Relaxed structures from a DFT study of the reaction O-MoCl4* + N2H4 → O-MoCl3(NHNH2)* + HCl (co-reactant's ligand exchange; following O-H* + MoCl5 → O-MoCl4* + HCl; the grafted Mo is bonded to one O of the surface) on α-cristobalite SiO2(101) with 4.9 single silanols per nm²

They can include metastable forms and reference structures, such as a clean host or a free molecule. Learned potentials proposed many of the starting structures, and made any amorphous part.

A slab (Cl3H18MoN2O64Si32, net moment 1 μB), relaxed in r2SCAN+rVV10 with the first 40 atoms held:
120
Lattice="12.8567 0 0 -2.0524 12.6918 0 0 0 25" pbc="T T F"
H 7.08 2.814 6
H 3.353 5.987 6
H -0.375 9.16 6
H 8.755 12.333 6
H 1.73 0.184 6.474
H 10.859 3.357 6.474
H 7.132 6.53 6.474
H 3.405 9.703 6.474
O 5.86 1.102 7.332
O 2.133 4.275 7.332
O 11.262 7.448 7.332
O 7.535 10.621 7.332
Si 6.589 2.542 7.355
Si 2.862 5.715 7.355
Si -0.866 8.888 7.355
Si 8.264 12.061 7.355
Si 2.254 0.294 7.843
O 9.266 0.518 7.774
Si 11.383 3.467 7.843
O 5.539 3.691 7.774
Si 7.656 6.64 7.843
O 1.812 6.864 7.774
Si 3.929 9.813 7.843
O 10.942 10.037 7.774
O 0 2.816 7.898
O 9.129 5.989 7.898
O 5.402 9.162 7.898
O 1.675 12.335 7.898
Si 5.232 0.017 8.345
O 2.383 1.84 8.29
Si 1.505 3.19 8.345
O 11.512 5.013 8.29
Si 10.634 6.363 8.345
O 7.785 8.186 8.29
Si 6.907 9.536 8.345
O 4.058 11.358 8.29
O 7.806 2.577 8.414
O 4.078 5.75 8.414
O 0.351 8.923 8.414
O 9.48 12.096 8.414
Si 9.105 1.72 8.849
Si 5.381 4.892 8.848
Si 10.774 11.237 8.848
O 10.408 2.673 8.864
O 6.678 5.853 8.862
Si 1.65 8.065 8.851
O 2.953 9.02 8.866
O -0.773 12.186 8.868
O 5.241 0.658 9.829
O 1.547 3.799 9.839
O 10.68 7.013 9.819
O 6.92 10.169 9.829
O 8.902 1.144 10.342
O 5.215 4.302 10.338
O 10.526 10.654 10.333
O 1.46 7.493 10.353
O 9.273 5.302 11.207
Si 4.626 0.413 11.301
O 0.13 2.129 11.292
Si 0.925 3.539 11.304
Si 10.033 6.729 11.264
O 5.505 8.523 11.305
Si 6.302 9.934 11.296
O 1.812 11.669 11.262
O -0.096 4.75 11.632
O 8.993 7.908 11.625
O 3.598 1.589 11.698
O 5.294 11.134 11.666
Si 11.074 10.808 11.845
Si 9.451 1.338 11.853
Si 5.73 4.512 11.859
Si 1.956 7.668 11.883
O -0.303 10.16 11.926
O 10.909 0.671 12.01
O 7.205 3.899 12.083
O 3.43 7.049 12.1
O 9.603 2.899 12.239
O 5.846 6.085 12.218
Si 8.751 4.266 12.345
O 2.078 9.234 12.294
Si 1.202 10.593 12.296
O -1.635 12.357 12.273
O 5.817 0.43 12.391
Si 12.439 1.047 12.37
O 2.082 3.563 12.429
O 11.198 6.742 12.387
Si 4.973 7.426 12.368
O 7.491 9.936 12.387
O 8.411 0.598 12.841
Si 3.43 2.746 12.835
O 4.687 3.763 12.821
Si -0.344 5.879 12.763
Si 8.783 9.042 12.763
O 10.083 10.004 12.838
Si 5.093 12.289 12.781
O 0.924 6.886 12.851
O -0.245 1.712 13.841
O 8.956 4.956 13.808
O 1.252 11.289 13.763
O 5.094 8.022 13.89
H 9.851 4.899 14.172
O -0.694 5.179 14.191
H 5.985 8.264 14.18
O 8.411 8.343 14.183
O 4.886 11.524 14.198
O 3.377 2.179 14.333
H 8.751 7.457 14.345
H -0.272 4.335 14.385
H 0.136 1.15 14.533
H 3.375 9.847 14.451
H 2.725 1.538 14.652
H 4.633 12.032 14.977
N 2.794 9.738 15.287
H 3.851 8.07 15.507
Mo 1.39 11.077 15.617
Cl -0.441 12.661 15.873
N 3.272 8.735 16.011
Cl 2.825 12.476 16.695
H 2.669 8.425 16.762
Cl 0.292 9.505 16.832
